Relaxed crystal structures

ZrPd3 (P63/mmc), relaxed in PBE:
{"group": "P6_3/mmc", "cell": {"a": 5.684, "c": 9.344}, "sites": [["Zr", "2a", 0, 0, 0], ["Zr", "2c", "1/3", "2/3", 0.25], ["Pd", "6g", 0.5, 0, 0], ["Pd", "6h", 0.8307, 0.6614, 0.25]]}

ZrSi2 (Cmcm), relaxed in PBE:
{"group": "Cmcm", "cell": {"a": 3.7, "b": 14.806, "c": 3.681}, "sites": [["Zr", "4c", 0, 0.1054, 0.25], ["Si", "4c", 0, 0.7498, 0.25], ["Si", "4c", 0, 0.4469, 0.25]]}

Sc4ZrSi5 (Cmcm), relaxed in PBE:
{"group": "Cmcm", "cell": {"a": 19.695, "b": 9.914, "c": 3.7}, "sites": [["Zr", "4c", 0, 0.1408, 0.25], ["Sc", "8g", 0.1986, 0.1393, 0.25], ["Sc", "8g", 0.4003, 0.1403, 0.25], ["Si", "4c", 0, 0.4197, 0.25], ["Si", "8g", 0.2004, 0.4193, 0.25], ["Si", "8g", 0.401, 0.4173, 0.25]]}

CaSc3ZrSi5 (Ama2), relaxed in PBE:
{"group": "Ama2", "cell": {"a": 3.723, "b": 10.025, "c": 20.357}, "sites": [["Ca", "4b", 0.25, 0.1384, 0], ["Zr", "4b", 0.25, 0.1406, 0.2045], ["Sc", "4b", 0.25, 0.1378, 0.3966], ["Sc", "4b", 0.25, 0.1392, 0.6006], ["Sc", "4b", 0.25, 0.1406, 0.7938], ["Si", "4b", 0.25, 0.4234, 0.9987], ["Si", "4b", 0.25, 0.4194, 0.1974], ["Si", "4b", 0.25, 0.4214, 0.3901], ["Si", "4b", 0.25, 0.4186, 0.609], ["Si", "4b", 0.25, 0.4168, 0.7999]]}

CaSc3ZrSi5 (P21/m), relaxed in PBE:
{"group": "P2_1/m", "cell": {"a": 10.092, "b": 3.702, "c": 11.317, "beta": 116.43}, "sites": [["Ca", "2e", 0.0495, 0.25, 0.7986], ["Zr", "2e", 0.2362, 0.25, 0.2043], ["Sc", "2e", 0.4441, 0.25, 0.6005], ["Sc", "2e", 0.6372, 0.25, -0.0019], ["Sc", "2e", 0.8311, 0.25, 0.3973], ["Si", "2e", 0.3349, 0.25, 0.8011], ["Si", "2e", 0.5076, 0.25, 0.2003], ["Si", "2e", 0.7148, 0.25, 0.5954], ["Si", "2e", 0.9166, 0.25, -0.0063], ["Si", "2e", 0.1283, 0.25, 0.4096]]}

Sc4ZrAlSi4 (Cmcm), relaxed in PBE:
{"group": "Cmcm", "cell": {"a": 20.014, "b": 10.061, "c": 3.702}, "sites": [["Zr", "4c", 0, 0.1322, 0.25], ["Sc", "8g", 0.1986, 0.1398, 0.25], ["Sc", "8g", 0.3955, 0.1429, 0.25], ["Al", "4c", 0, 0.4127, 0.25], ["Si", "8g", 0.2021, 0.4199, 0.25], ["Si", "8g", 0.4, 0.4183, 0.25]]}

Sc4ZrAlSi4 (Amm2), relaxed in PBE:
{"group": "Amm2", "cell": {"a": 3.755, "b": 19.846, "c": 10.009}, "sites": [["Zr", "2a", 0, 0, 0.141], ["Zr", "2b", 0.5, 0, 0.8592], ["Sc", "4d", 0, 0.1976, 0.1351], ["Sc", "4d", 0, 0.4008, 0.142], ["Sc", "4e", 0.5, 0.1949, 0.8615], ["Sc", "4e", 0.5, 0.4039, 0.8585], ["Si", "2a", 0, 0, 0.4216], ["Si", "2b", 0.5, 0, 0.5811], ["Al", "4d", 0, 0.2, 0.4189], ["Si", "4d", 0, 0.4028, 0.418], ["Si", "4e", 0.5, 0.2001, 0.5817], ["Si", "4e", 0.5, 0.4022, 0.5822]]}

Sc8Zr2Al3Si7 (Amm2), relaxed in PBE:
{"group": "Amm2", "cell": {"a": 3.741, "b": 20.028, "c": 10.087}, "sites": [["Sc", "2a", 0, 0, 0.138], ["Sc", "2b", 0.5, 0, 0.8644], ["Sc", "4d", 0, 0.2005, 0.1398], ["Zr", "4d", 0, 0.4009, 0.1475], ["Sc", "4e", 0.5, 0.1963, 0.8643], ["Sc", "4e", 0.5, 0.4003, 0.8597], ["Al", "2a", 0, 0, 0.425], ["Si", "2b", 0.5, 0, 0.5898], ["Al", "4d", 0, 0.1998, 0.424], ["Si", "4d", 0, 0.401, 0.4227], ["Si", "4e", 0.5, 0.1983, 0.5882], ["Si", "4e", 0.5, 0.4002, 0.5812]]}

Sc3ZrAl2Si4 (Amm2), relaxed in PBE:
{"group": "Amm2", "cell": {"a": 3.978, "b": 9.333, "c": 9.369}, "sites": [["Zr", "2b", 0.5, 0, 0.175], ["Sc", "2b", 0.5, 0, 0.8242], ["Sc", "4e", 0.5, 0.3249, -0.0004], ["Si", "2a", 0, 0, 0.3741], ["Si", "2a", 0, 0, 0.6266], ["Si", "4d", 0, 0.1277, -0.0013], ["Al", "4d", 0, 0.2512, 0.7488]]}
